Relaxed structures from a DFT study of an adatom of Sb on free-standing monolayer GaS

They can include metastable forms and reference structures, such as a clean host or a free molecule. Learned potentials proposed many of the starting structures, and made any amorphous part.

A slab (Ga72S72Sb, charge -1), relaxed in r2SCAN+rVV10:
145
Lattice="21.4627 0 0 -10.7314 18.5873 0 0 0 21" pbc="T T F"
S -0.001 2.042 7.05
S 14.311 2.042 7.05
S 3.576 2.06 7.041
S 7.155 2.06 7.049
S 10.734 2.06 7.041
S 17.886 2.052 7.049
S -1.781 5.19 7.007
S 1.785 5.153 7.043
S 5.366 5.155 7.037
S 8.944 5.155 7.037
S 12.525 5.154 7.043
S 16.091 5.19 7.008
S -3.576 8.275 7.034
S 0.004 8.27 7.028
S 3.577 8.256 7.034
S 7.155 8.253 7.033
S 10.733 8.256 7.034
S 14.306 8.27 7.029
S -5.366 11.368 7.038
S -1.787 11.368 7.038
S 1.788 11.36 7.032
S 5.369 11.355 7.034
S 8.941 11.355 7.034
S 12.523 11.36 7.033
S -7.155 14.462 7.044
S -3.576 14.463 7.047
S 0.002 14.462 7.043
S -5.367 17.554 7.048
S -1.785 17.554 7.047
S 5.384 17.553 7.01
S 8.928 17.552 7.005
S 3.58 14.451 7.058
S 7.154 14.461 7.065
S 10.731 14.45 7.058
S -8.956 17.563 7.09
S 1.805 17.563 7.09
Ga 3.572 0 8.128
Ga 10.739 0 8.128
Ga 1.771 3.077 8.114
Ga 5.359 3.09 8.116
Ga 8.951 3.09 8.115
Ga 12.539 3.077 8.114
Ga 16.132 3.096 8.054
Ga 19.639 3.095 8.054
Ga -3.576 6.192 8.089
Ga -0.008 6.199 8.102
Ga 3.573 6.188 8.107
Ga 7.155 6.189 8.108
Ga 10.737 6.188 8.107
Ga 14.317 6.199 8.102
Ga -5.368 9.299 8.105
Ga -1.784 9.299 8.105
Ga 1.789 9.297 8.104
Ga 5.367 9.293 8.105
Ga 8.943 9.293 8.105
Ga 12.521 9.297 8.105
Ga -7.158 12.398 8.113
Ga -3.576 12.397 8.113
Ga 0.006 12.398 8.112
Ga 3.581 12.39 8.11
Ga 7.155 12.402 8.111
Ga 10.729 12.39 8.11
Ga -5.37 15.491 8.121
Ga -1.783 15.491 8.121
Ga 1.798 15.488 8.127
Ga 12.512 15.488 8.127
Ga 5.367 15.557 8.101
Ga 8.942 15.557 8.099
Ga 3.672 18.549 8.125
Ga 10.638 18.547 8.124
Ga -3.576 18.58 8.121
Ga 7.159 18.552 8.594
Ga -1.716 3.154 10.487
Ga 16.024 3.154 10.487
Ga -3.576 6.193 10.531
Ga 0 6.21 10.539
Ga 3.574 6.189 10.543
Ga 7.155 6.188 10.544
Ga 10.736 6.19 10.543
Ga 14.31 6.211 10.54
Ga -5.368 9.298 10.542
Ga -1.785 9.298 10.541
Ga 1.789 9.296 10.541
Ga 5.366 9.288 10.542
Ga 8.944 9.288 10.542
Ga 12.521 9.297 10.541
Ga -3.576 12.395 10.549
Ga 3.577 12.38 10.542
Ga 7.155 12.375 10.545
Ga 10.733 12.38 10.542
Ga 5.391 15.5 10.548
Ga 8.918 15.5 10.545
Ga 3.571 -0.001 10.56
Ga 10.74 -0.001 10.56
Ga 14.394 0.01 10.585
Ga 21.379 0.009 10.584
Ga 1.778 3.085 10.551
Ga 5.359 3.091 10.553
Ga 8.951 3.091 10.552
Ga 12.532 3.085 10.551
Ga -7.158 12.397 10.551
Ga 0.006 12.397 10.551
Ga -5.371 15.49 10.559
Ga -1.782 15.49 10.559
Ga 1.802 15.489 10.561
Ga 12.507 15.49 10.561
Ga -3.576 18.58 10.558
S 17.885 2.167 11.47
S -0.014 2.083 11.649
S 3.574 2.067 11.635
S 7.155 2.064 11.624
S 10.735 2.067 11.635
S 14.322 2.084 11.649
S -1.779 5.192 11.621
S 1.785 5.164 11.613
S 5.365 5.161 11.62
S 8.945 5.161 11.62
S 12.525 5.164 11.613
S 16.089 5.192 11.621
S -3.576 8.265 11.606
S 0.004 8.272 11.619
S 3.576 8.256 11.614
S 7.155 8.252 11.616
S 10.734 8.256 11.614
S 14.306 8.272 11.62
S 5.365 11.343 11.622
S 8.945 11.343 11.622
S -5.365 11.361 11.62
S -1.787 11.361 11.62
S 1.787 11.351 11.623
S 12.523 11.351 11.624
S 3.582 14.427 11.612
S 7.155 14.429 11.626
S 10.727 14.428 11.61
S -7.156 14.456 11.634
S -3.576 14.457 11.627
S 0.003 14.456 11.633
S -8.953 17.566 11.613
S -5.366 17.553 11.636
S -1.787 17.553 11.635
S 1.8 17.565 11.614
S 5.226 17.408 11.859
S 9.089 17.405 11.861
Ga 7.158 18.507 12.499
Sb 17.885 1.95 13.995

A slab (Ga72S72Sb, charge -1), relaxed in HSE06:
145
Lattice="21.5908 0 0 -10.7954 18.6982 0 0 0 21" pbc="T T F"
S -0.005 2.06 7.037
S 3.596 2.075 7.023
S 7.197 2.075 7.029
S 10.798 2.075 7.023
S 14.399 2.06 7.037
S 17.992 2.076 7.024
S -1.792 5.222 6.997
S 1.795 5.187 7.023
S 5.397 5.189 7.019
S 8.997 5.189 7.019
S 12.599 5.187 7.023
S 16.187 5.222 6.997
S -3.598 8.326 7.015
S 0.002 8.321 7.009
S 3.597 8.307 7.015
S 7.197 8.304 7.014
S 10.797 8.307 7.015
S 14.392 8.321 7.009
S -5.398 11.437 7.018
S -1.799 11.437 7.018
S 1.796 11.427 7.011
S 5.399 11.422 7.011
S 8.995 11.422 7.011
S 12.599 11.427 7.011
S -7.196 14.548 7.022
S -0.001 14.548 7.022
S 3.596 14.534 7.032
S 7.197 14.546 7.038
S 10.799 14.534 7.032
S -3.598 14.551 7.026
S -5.399 17.661 7.027
S -1.798 17.661 7.027
S 5.399 17.652 6.97
S 8.995 17.652 6.97
S -9.005 17.669 7.065
S 1.809 17.669 7.065
Ga 16.235 3.115 8.036
Ga 19.75 3.115 8.036
Ga 3.594 0.001 8.099
Ga 10.801 0.001 8.099
Ga 1.781 3.1 8.088
Ga 5.39 3.111 8.088
Ga 9.004 3.111 8.088
Ga 12.613 3.1 8.088
Ga -3.598 6.234 8.065
Ga -0.006 6.239 8.076
Ga 3.593 6.227 8.08
Ga 7.197 6.228 8.081
Ga 10.801 6.227 8.08
Ga 14.4 6.239 8.076
Ga 8.996 9.35 8.076
Ga -5.4 9.356 8.078
Ga -1.796 9.356 8.078
Ga 1.798 9.354 8.077
Ga 5.398 9.35 8.076
Ga 12.596 9.354 8.077
Ga -7.201 12.473 8.083
Ga -3.598 12.472 8.085
Ga 0.004 12.473 8.083
Ga 3.6 12.464 8.079
Ga 7.197 12.476 8.077
Ga 10.794 12.464 8.079
Ga -5.402 15.586 8.092
Ga -1.794 15.586 8.092
Ga 1.807 15.582 8.094
Ga 5.396 15.65 8.059
Ga 8.999 15.65 8.058
Ga 12.587 15.582 8.094
Ga -3.598 18.693 8.093
Ga 3.69 18.657 8.089
Ga 10.705 18.657 8.088
Ga 7.197 18.653 8.566
Ga 1.79 3.108 10.548
Ga 5.391 3.112 10.549
Ga 9.003 3.112 10.549
Ga 12.603 3.108 10.548
Ga -1.736 3.174 10.496
Ga 16.129 3.174 10.497
Ga -3.598 6.237 10.531
Ga 3.595 6.229 10.54
Ga 7.197 6.227 10.541
Ga 10.799 6.229 10.54
Ga 0.003 6.253 10.537
Ga 14.391 6.253 10.537
Ga 5.397 9.345 10.537
Ga 8.997 9.345 10.537
Ga -5.4 9.358 10.539
Ga -1.796 9.358 10.539
Ga 1.8 9.355 10.537
Ga 12.595 9.355 10.537
Ga 7.197 12.448 10.535
Ga -7.201 12.473 10.546
Ga -3.598 12.472 10.546
Ga 0.005 12.473 10.546
Ga 3.596 12.455 10.535
Ga 10.798 12.455 10.535
Ga 5.42 15.589 10.531
Ga 8.974 15.587 10.529
Ga 3.593 0.001 10.554
Ga 10.802 0.001 10.555
Ga 14.474 0.01 10.573
Ga 21.512 0.01 10.573
Ga -5.403 15.585 10.554
Ga -1.793 15.585 10.554
Ga 1.812 15.583 10.552
Ga 12.582 15.583 10.552
Ga -3.598 18.693 10.554
S 17.992 2.201 11.506
S -0.01 2.095 11.632
S 3.597 2.081 11.622
S 7.197 2.078 11.612
S 10.797 2.081 11.622
S 14.404 2.096 11.632
S -1.786 5.233 11.609
S 1.797 5.198 11.604
S 5.397 5.194 11.609
S 8.997 5.194 11.609
S 12.598 5.198 11.604
S 16.18 5.233 11.609
S -3.598 8.321 11.597
S 0.005 8.326 11.609
S 3.597 8.308 11.602
S 7.197 8.304 11.604
S 10.797 8.308 11.602
S 14.39 8.327 11.609
S -5.398 11.433 11.608
S -1.799 11.433 11.608
S 1.797 11.422 11.611
S 5.396 11.413 11.607
S 8.998 11.413 11.607
S 12.597 11.422 11.611
S -7.199 14.544 11.619
S -3.598 14.546 11.614
S 0.002 14.545 11.619
S 3.602 14.515 11.594
S 7.197 14.515 11.602
S 10.792 14.515 11.594
S -9.006 17.67 11.598
S -5.398 17.66 11.623
S -1.799 17.66 11.623
S 1.809 17.67 11.598
S 5.255 17.507 11.836
S 9.141 17.506 11.835
Ga 7.199 18.592 12.495
Sb 17.993 1.898 14.03

A slab (Ga72S72Sb, charge -2, net moment 1 μB), relaxed in r2SCAN+rVV10:
145
Lattice="21.4627 0 0 -10.7314 18.5873 0 0 0 21" pbc="T T F"
S 5.358 5.14 7.24
S 8.951 5.14 7.24
S 3.565 8.231 7.206
S 7.154 8.231 7.195
S 10.742 8.232 7.207
S -3.578 8.254 7.249
S -0.017 8.253 7.206
S 14.324 8.254 7.207
S 5.36 11.339 7.176
S 8.949 11.339 7.177
S -5.363 11.368 7.223
S -1.793 11.367 7.222
S 1.773 11.351 7.183
S 12.533 11.354 7.185
S -7.156 14.477 7.236
S -3.578 14.477 7.236
S 0 14.476 7.236
S 3.555 14.451 7.19
S 7.155 14.451 7.171
S 10.75 14.454 7.194
S 3.541 2.066 7.297
S 7.155 2.065 7.27
S 10.769 2.065 7.296
S 1.772 5.124 7.26
S 12.537 5.125 7.261
S -8.967 17.579 7.3
S -5.374 17.573 7.261
S -1.78 17.572 7.26
S 1.813 17.579 7.302
S 8.932 17.573 7.35
S -0.078 2.068 7.415
S 14.386 2.068 7.418
S -1.815 5.112 7.389
S 16.121 5.112 7.391
S 5.374 17.57 7.352
S 17.884 1.981 7.56
Ga 7.154 12.395 8.246
Ga 7.154 0 8.338
Ga 5.349 3.085 8.342
Ga 8.963 3.085 8.342
Ga 0.002 6.198 8.328
Ga 3.558 6.171 8.308
Ga 7.155 6.177 8.297
Ga 10.751 6.172 8.309
Ga 14.305 6.199 8.331
Ga -5.367 9.296 8.304
Ga -1.789 9.295 8.303
Ga 1.777 9.288 8.266
Ga 5.362 9.279 8.259
Ga 8.946 9.279 8.26
Ga 12.53 9.29 8.267
Ga -3.578 12.404 8.297
Ga 0.006 12.398 8.283
Ga 3.573 12.388 8.252
Ga 10.733 12.39 8.254
Ga 14.301 12.399 8.284
Ga -5.371 15.502 8.318
Ga -1.784 15.502 8.318
Ga 1.807 15.494 8.322
Ga 5.366 15.463 8.291
Ga 8.939 15.47 8.294
Ga 12.501 15.495 8.323
Ga 10.747 -0.002 8.363
Ga 1.74 3.083 8.411
Ga 12.567 3.085 8.413
Ga -3.578 6.216 8.411
Ga -7.171 18.585 8.363
Ga 3.612 18.57 8.45
Ga 10.696 18.569 8.445
Ga 16.15 3.074 8.621
Ga 19.62 3.074 8.618
Ga 7.152 18.463 8.756
Ga 3.565 6.179 10.745
Ga 7.155 6.181 10.733
Ga 10.745 6.179 10.746
Ga 0.042 6.286 10.745
Ga 14.265 6.289 10.748
Ga -5.377 9.333 10.744
Ga -1.779 9.331 10.743
Ga 1.794 9.317 10.701
Ga 5.366 9.279 10.694
Ga 8.942 9.28 10.695
Ga 12.512 9.321 10.703
Ga -3.578 12.417 10.733
Ga 0.012 12.406 10.721
Ga 3.569 12.37 10.686
Ga 7.154 12.379 10.681
Ga 10.736 12.376 10.689
Ga 14.295 12.407 10.722
Ga 5.345 15.412 10.71
Ga 8.957 15.427 10.715
Ga 3.562 -0.001 10.797
Ga 7.155 0 10.774
Ga 10.746 -0.001 10.798
Ga 1.7 3.087 10.848
Ga 5.346 3.087 10.778
Ga 8.969 3.087 10.778
Ga -3.579 6.287 10.84
Ga -5.371 15.502 10.755
Ga -1.784 15.502 10.755
Ga 1.808 15.483 10.763
Ga 12.5 15.484 10.764
Ga 12.618 3.087 10.851
Ga 3.628 18.55 10.889
Ga 10.682 18.548 10.884
Ga 16.206 3.159 11.094
Ga 19.574 3.153 11.091
Ga 17.873 0.111 11.317
S 7.157 2.068 11.841
S 5.368 5.169 11.823
S 8.941 5.169 11.824
S 0.034 8.349 11.82
S 3.578 8.267 11.777
S 7.154 8.255 11.779
S 10.729 8.268 11.778
S 14.272 8.354 11.822
S 5.364 11.334 11.754
S 8.943 11.334 11.756
S -5.373 11.403 11.802
S -1.782 11.401 11.801
S 1.793 11.358 11.785
S 12.512 11.363 11.786
S 3.552 14.367 11.807
S 7.154 14.39 11.784
S 10.751 14.376 11.807
S -7.152 14.454 11.814
S -3.578 14.471 11.82
S -0.003 14.453 11.813
S -5.359 17.554 11.848
S -1.795 17.554 11.849
S 3.564 2.069 11.868
S 10.751 2.069 11.868
S 1.788 5.196 11.856
S 12.52 5.198 11.858
S -1.703 5.393 11.878
S 16.008 5.397 11.882
S -3.578 8.379 11.854
S 5.256 17.32 11.923
S 9.043 17.34 11.927
S -8.915 17.526 11.877
S 1.759 17.524 11.877
S -0.029 2.033 11.995
S 14.351 2.033 12.003
S 17.891 3.123 12.718
Sb 17.817 0.972 13.829

A slab (Ga72S72Sb, charge -2, net moment 1 μB), relaxed in r2SCAN+rVV10:
145
Lattice="21.4627 0 0 -10.7314 18.5873 0 0 0 21" pbc="T T F"
S 17.906 2.129 6.687
S 5.325 17.513 6.685
S 3.556 2.074 6.814
S 7.142 2.072 6.802
S 10.727 2.071 6.784
S 14.319 2.065 6.776
S -1.783 5.175 6.808
S 1.778 5.157 6.825
S 5.356 5.169 6.808
S 8.936 5.172 6.795
S 12.518 5.172 6.783
S 16.093 5.182 6.785
S -3.58 8.277 6.792
S -0.002 8.269 6.808
S 3.572 8.269 6.811
S 7.148 8.272 6.806
S 10.724 8.277 6.801
S 14.302 8.276 6.791
S -5.375 11.374 6.802
S -1.794 11.368 6.801
S 1.786 11.365 6.807
S 5.37 11.378 6.823
S 8.93 11.38 6.814
S 12.513 11.378 6.799
S -7.171 14.473 6.817
S -3.59 14.467 6.802
S -0.01 14.46 6.793
S 3.574 14.454 6.806
S -5.382 17.56 6.801
S -1.801 17.561 6.793
S 1.774 17.557 6.785
S -0.015 2.027 6.887
S 7.184 14.496 6.881
S 10.711 14.49 6.865
S -8.979 17.564 6.873
S 8.928 17.566 6.871
Ga 12.538 3.093 7.849
Ga 16.144 3.082 7.837
Ga 3.619 18.562 7.836
Ga 3.551 0.001 7.897
Ga 7.136 -0.001 7.872
Ga 10.732 0.001 7.862
Ga 17.783 0.065 7.882
Ga 1.759 3.081 7.918
Ga 5.343 3.096 7.882
Ga 8.941 3.1 7.864
Ga 19.647 3.087 7.892
Ga -3.578 6.201 7.866
Ga -0.009 6.198 7.891
Ga 3.563 6.198 7.885
Ga 7.147 6.205 7.874
Ga 10.734 6.204 7.863
Ga 14.313 6.203 7.861
Ga -5.371 9.305 7.868
Ga -1.795 9.301 7.874
Ga 1.782 9.303 7.883
Ga 5.362 9.312 7.884
Ga 8.937 9.321 7.88
Ga 12.517 9.317 7.87
Ga -7.169 12.413 7.884
Ga -3.587 12.403 7.874
Ga -0.004 12.401 7.874
Ga 3.575 12.407 7.889
Ga 7.158 12.435 7.915
Ga 10.723 12.423 7.893
Ga -5.386 15.499 7.886
Ga -1.796 15.496 7.869
Ga 1.789 15.496 7.866
Ga 5.367 15.526 7.89
Ga 12.501 15.502 7.941
Ga 8.949 15.566 8.075
Ga 10.666 18.548 8.075
Ga 10.751 -0.001 10.297
Ga 16.177 3.034 10.277
Ga 5.346 3.094 10.318
Ga 8.948 3.097 10.3
Ga 12.55 3.086 10.284
Ga 19.646 3.084 10.341
Ga -0.011 6.197 10.327
Ga 3.563 6.2 10.321
Ga 7.15 6.203 10.31
Ga 10.739 6.199 10.299
Ga 14.323 6.189 10.296
Ga 17.879 6.199 10.303
Ga -5.372 9.304 10.305
Ga -1.797 9.301 10.312
Ga 1.782 9.304 10.32
Ga 5.361 9.312 10.32
Ga 8.94 9.32 10.316
Ga 12.521 9.314 10.306
Ga -3.587 12.403 10.311
Ga -0.004 12.404 10.312
Ga 3.577 12.41 10.325
Ga 7.164 12.439 10.349
Ga 10.716 12.441 10.321
Ga 14.291 12.415 10.323
Ga -5.389 15.5 10.325
Ga -1.795 15.498 10.306
Ga 1.79 15.503 10.303
Ga 5.372 15.532 10.339
Ga 7.498 18.4 10.29
Ga -7.198 18.584 10.326
Ga -3.589 18.585 10.308
Ga 3.679 18.558 10.277
Ga 1.758 3.075 10.352
Ga 12.474 15.519 10.379
Ga 8.835 15.801 10.574
Ga 10.405 18.539 10.576
S 14.336 2.054 11.331
S 17.904 2.007 11.372
S 3.578 2.071 11.407
S 7.158 2.071 11.374
S 10.745 2.071 11.363
S 16.099 5.147 11.352
S -1.806 5.19 11.388
S 1.785 5.179 11.399
S 5.365 5.171 11.384
S 8.946 5.167 11.372
S 12.526 5.157 11.362
S -3.587 8.273 11.378
S -0.008 8.276 11.39
S 3.572 8.27 11.39
S 7.152 8.266 11.384
S 10.732 8.263 11.372
S 14.307 8.26 11.371
S -5.371 11.365 11.38
S -1.796 11.369 11.381
S 1.778 11.369 11.39
S 5.356 11.363 11.397
S 8.943 11.363 11.403
S 12.515 11.361 11.386
S 10.715 14.441 11.417
S -7.153 14.461 11.409
S -3.58 14.466 11.382
S -0.009 14.468 11.378
S 3.554 14.469 11.387
S -8.934 17.583 11.413
S -5.364 17.565 11.388
S -1.782 17.565 11.372
S 1.81 17.569 11.354
S 5.435 17.578 11.369
S -0.022 2.128 11.458
S 7.096 14.454 11.455
S 9.306 17.358 12.365
Sb 10.536 16.672 14.315

A slab (Ga72S72Sb, charge -2, net moment 1 μB), relaxed in r2SCAN+rVV10:
145
Lattice="21.4627 0 0 -10.7314 18.5873 0 0 0 21" pbc="T T F"
S 17.845 2.021 6.688
S -1.771 5.221 6.688
S 7.137 2.066 6.802
S 10.718 2.067 6.795
S 14.294 2.063 6.788
S 5.343 5.167 6.815
S 8.929 5.165 6.804
S 12.514 5.164 6.786
S 16.105 5.159 6.778
S -3.583 8.275 6.787
S 0.004 8.269 6.809
S 3.565 8.251 6.825
S 7.144 8.263 6.809
S 10.723 8.266 6.797
S 14.305 8.265 6.786
S -5.374 11.37 6.794
S -1.794 11.371 6.795
S 1.785 11.363 6.809
S 5.359 11.363 6.813
S 8.935 11.366 6.809
S 12.511 11.37 6.803
S -7.163 14.472 6.801
S -3.588 14.467 6.805
S -0.007 14.462 6.804
S 3.573 14.458 6.81
S 7.157 14.472 6.825
S 10.717 14.474 6.814
S 5.362 17.548 6.81
S -5.384 17.566 6.819
S -1.803 17.56 6.805
S 1.777 17.554 6.796
S -0.015 2.074 6.871
S 3.54 2.07 6.871
S 1.771 5.122 6.886
S -8.967 17.585 6.875
S 8.972 17.59 6.889
Ga 16.139 3.07 7.84
Ga -3.532 6.174 7.839
Ga 3.559 0.012 7.943
Ga 7.131 0.006 7.888
Ga 10.722 0.003 7.871
Ga 14.307 0.002 7.869
Ga 17.885 0.034 7.894
Ga 5.337 3.094 7.898
Ga 8.923 3.092 7.873
Ga 12.519 3.094 7.864
Ga 19.573 3.157 7.885
Ga -0.029 6.18 7.893
Ga 3.546 6.174 7.918
Ga 7.129 6.189 7.882
Ga 10.728 6.193 7.866
Ga 14.325 6.186 7.851
Ga -5.363 9.296 7.863
Ga -1.791 9.294 7.868
Ga 1.778 9.292 7.891
Ga 5.35 9.291 7.886
Ga 8.934 9.298 7.876
Ga 12.52 9.298 7.866
Ga -7.159 12.412 7.872
Ga -3.584 12.399 7.87
Ga -0.007 12.394 7.876
Ga 3.57 12.396 7.885
Ga 7.149 12.406 7.886
Ga 10.724 12.416 7.882
Ga -8.954 15.515 7.898
Ga -5.382 15.506 7.887
Ga -1.8 15.496 7.877
Ga 1.783 15.495 7.877
Ga 5.363 15.5 7.892
Ga 8.947 15.526 7.919
Ga 0.005 0.078 8.081
Ga 1.725 3.056 8.079
Ga 7.128 0.006 10.327
Ga 10.723 0.004 10.308
Ga 14.307 0.009 10.305
Ga 17.892 0.035 10.343
Ga -1.446 2.908 10.293
Ga 5.316 3.09 10.327
Ga 8.928 3.09 10.31
Ga 12.538 3.093 10.299
Ga 16.198 3.066 10.28
Ga -3.501 6.128 10.279
Ga -0.028 6.176 10.342
Ga 7.132 6.188 10.319
Ga 10.734 6.191 10.302
Ga 14.336 6.18 10.286
Ga -5.353 9.282 10.298
Ga -1.797 9.292 10.304
Ga 1.776 9.289 10.327
Ga 5.35 9.293 10.322
Ga 8.937 9.296 10.312
Ga 12.526 9.293 10.302
Ga -7.155 12.407 10.309
Ga -3.585 12.397 10.307
Ga -0.01 12.394 10.314
Ga 3.568 12.397 10.322
Ga 7.147 12.404 10.322
Ga 10.727 12.413 10.319
Ga -8.96 15.531 10.326
Ga -5.384 15.509 10.326
Ga -1.8 15.496 10.313
Ga 1.783 15.497 10.314
Ga 5.365 15.503 10.328
Ga 3.531 0.028 10.38
Ga 3.544 6.168 10.352
Ga 8.951 15.53 10.353
Ga -0.113 0.305 10.582
Ga 1.452 3.043 10.578
S 16.122 5.149 11.335
S 3.581 2.09 11.415
S 7.153 2.071 11.39
S 10.736 2.071 11.374
S 14.329 2.076 11.355
S 17.955 2.084 11.372
S -1.772 5.1 11.373
S 5.364 5.165 11.408
S 8.944 5.165 11.375
S 12.531 5.165 11.365
S -3.576 8.24 11.354
S -0.019 8.281 11.389
S 3.572 8.273 11.4
S 7.151 8.264 11.386
S 10.733 8.26 11.374
S 14.313 8.25 11.364
S -5.369 11.353 11.373
S -1.8 11.366 11.38
S 1.778 11.368 11.391
S 5.358 11.363 11.392
S 8.939 11.359 11.386
S 12.519 11.356 11.375
S -7.159 14.453 11.39
S -3.583 14.458 11.383
S -0.008 14.462 11.383
S 3.565 14.462 11.392
S 7.141 14.454 11.401
S 10.729 14.455 11.408
S -8.959 17.534 11.414
S -5.365 17.554 11.412
S -1.793 17.559 11.383
S 1.778 17.562 11.381
S 5.341 17.562 11.389
S 1.766 5.221 11.458
S 8.882 17.543 11.46
S 0.354 1.853 12.37
Sb 1.569 1.124 14.312

A slab (Ga72S72Sb, charge -2, net moment 1 μB), relaxed in HSE06:
145
Lattice="21.5908 0 0 -10.7954 18.6982 0 0 0 21" pbc="T T F"
S 17.989 2.085 6.339
S 5.394 17.661 6.349
S 9.003 17.656 6.339
S -0.023 2.07 6.413
S 3.588 2.08 6.377
S 7.194 2.079 6.374
S 10.799 2.08 6.373
S 14.408 2.071 6.398
S -1.798 5.192 6.406
S 1.793 5.19 6.38
S 5.393 5.197 6.374
S 8.994 5.197 6.371
S 12.595 5.192 6.374
S 16.188 5.197 6.396
S -3.599 8.312 6.377
S -0.002 8.313 6.376
S 3.595 8.314 6.38
S 7.194 8.315 6.375
S 10.793 8.314 6.375
S 14.393 8.314 6.37
S -5.398 11.428 6.375
S -1.799 11.428 6.378
S 1.797 11.429 6.377
S 5.399 11.437 6.383
S 8.989 11.436 6.38
S 12.596 11.427 6.37
S -7.197 14.543 6.373
S -3.599 14.544 6.375
S -0.001 14.544 6.378
S 3.603 14.545 6.409
S 10.791 14.541 6.401
S 7.193 14.569 6.42
S -8.994 17.664 6.397
S -5.396 17.66 6.368
S -1.802 17.66 6.369
S 1.795 17.663 6.395
Ga 10.802 -0.002 7.443
Ga 5.385 3.113 7.438
Ga 9.003 3.113 7.436
Ga 12.622 3.102 7.443
Ga 16.261 3.077 7.447
Ga 3.586 6.229 7.441
Ga 7.194 6.236 7.437
Ga 10.803 6.23 7.436
Ga 14.4 6.229 7.444
Ga -5.397 9.346 7.441
Ga -1.802 9.346 7.444
Ga 1.791 9.355 7.443
Ga 5.395 9.364 7.442
Ga 8.994 9.363 7.44
Ga 12.599 9.354 7.437
Ga -7.201 12.47 7.439
Ga -3.599 12.467 7.44
Ga 0.002 12.471 7.444
Ga 10.795 12.474 7.447
Ga -5.403 15.585 7.438
Ga -1.795 15.585 7.44
Ga 12.587 15.588 7.45
Ga -7.204 18.696 7.444
Ga -3.6 18.694 7.436
Ga 3.665 18.663 7.446
Ga 10.722 18.657 7.449
Ga 1.767 3.102 7.452
Ga 19.711 3.072 7.462
Ga -0.01 6.229 7.452
Ga 17.99 6.224 7.455
Ga 3.598 12.478 7.453
Ga 7.195 12.502 7.456
Ga 1.806 15.59 7.456
Ga 5.397 15.675 7.467
Ga 8.996 15.67 7.455
Ga 17.999 0.008 7.955
Ga 1.775 3.105 9.91
Ga 5.387 3.113 9.898
Ga 9.002 3.114 9.896
Ga 12.613 3.108 9.901
Ga 16.243 3.058 9.923
Ga 19.729 3.05 9.941
Ga -0.013 6.228 9.908
Ga 3.587 6.23 9.901
Ga 7.194 6.235 9.897
Ga 10.802 6.231 9.897
Ga 14.401 6.229 9.9
Ga 17.99 6.217 9.916
Ga -5.397 9.345 9.903
Ga -1.803 9.345 9.906
Ga 1.79 9.354 9.903
Ga 5.395 9.362 9.903
Ga 8.995 9.361 9.9
Ga 12.6 9.353 9.898
Ga -7.2 12.47 9.902
Ga -3.599 12.467 9.9
Ga 0.001 12.471 9.906
Ga 3.596 12.478 9.91
Ga 7.196 12.493 9.914
Ga 10.799 12.471 9.902
Ga -5.402 15.584 9.901
Ga -1.795 15.585 9.902
Ga 1.81 15.593 9.917
Ga 8.972 15.642 9.932
Ga 12.584 15.589 9.91
Ga 5.422 15.66 9.946
Ga -7.2 18.694 9.9
Ga -3.599 18.693 9.897
Ga 0.005 18.695 9.899
Ga 3.665 18.691 9.921
Ga 10.731 18.693 9.925
S -0.001 2.078 10.986
S 3.6 2.079 10.967
S 7.195 2.079 10.956
S 10.791 2.081 10.963
S 14.389 2.082 10.974
S -1.792 5.2 10.964
S 1.799 5.196 10.971
S 5.397 5.196 10.96
S 8.993 5.196 10.958
S 12.59 5.197 10.964
S 16.177 5.201 10.959
S -3.601 8.316 10.971
S -0.001 8.317 10.971
S 3.596 8.312 10.961
S 7.196 8.311 10.961
S 10.795 8.312 10.957
S 14.391 8.316 10.966
S -5.397 11.428 10.962
S -1.802 11.429 10.965
S 1.792 11.424 10.972
S 5.396 11.427 10.973
S 8.997 11.426 10.97
S 12.601 11.421 10.968
S -7.191 14.541 10.967
S -3.599 14.543 10.962
S -0.007 14.543 10.971
S 3.594 14.533 10.967
S 7.198 14.545 10.992
S 10.802 14.524 10.958
S -8.977 17.667 10.955
S -5.39 17.659 10.966
S -1.807 17.661 10.966
S 1.782 17.671 10.959
S 17.978 2.212 11.168
S 5.262 17.601 11.165
S 9.162 17.568 11.175
Ga 7.247 18.644 12.156
Sb 7.396 18.507 14.661
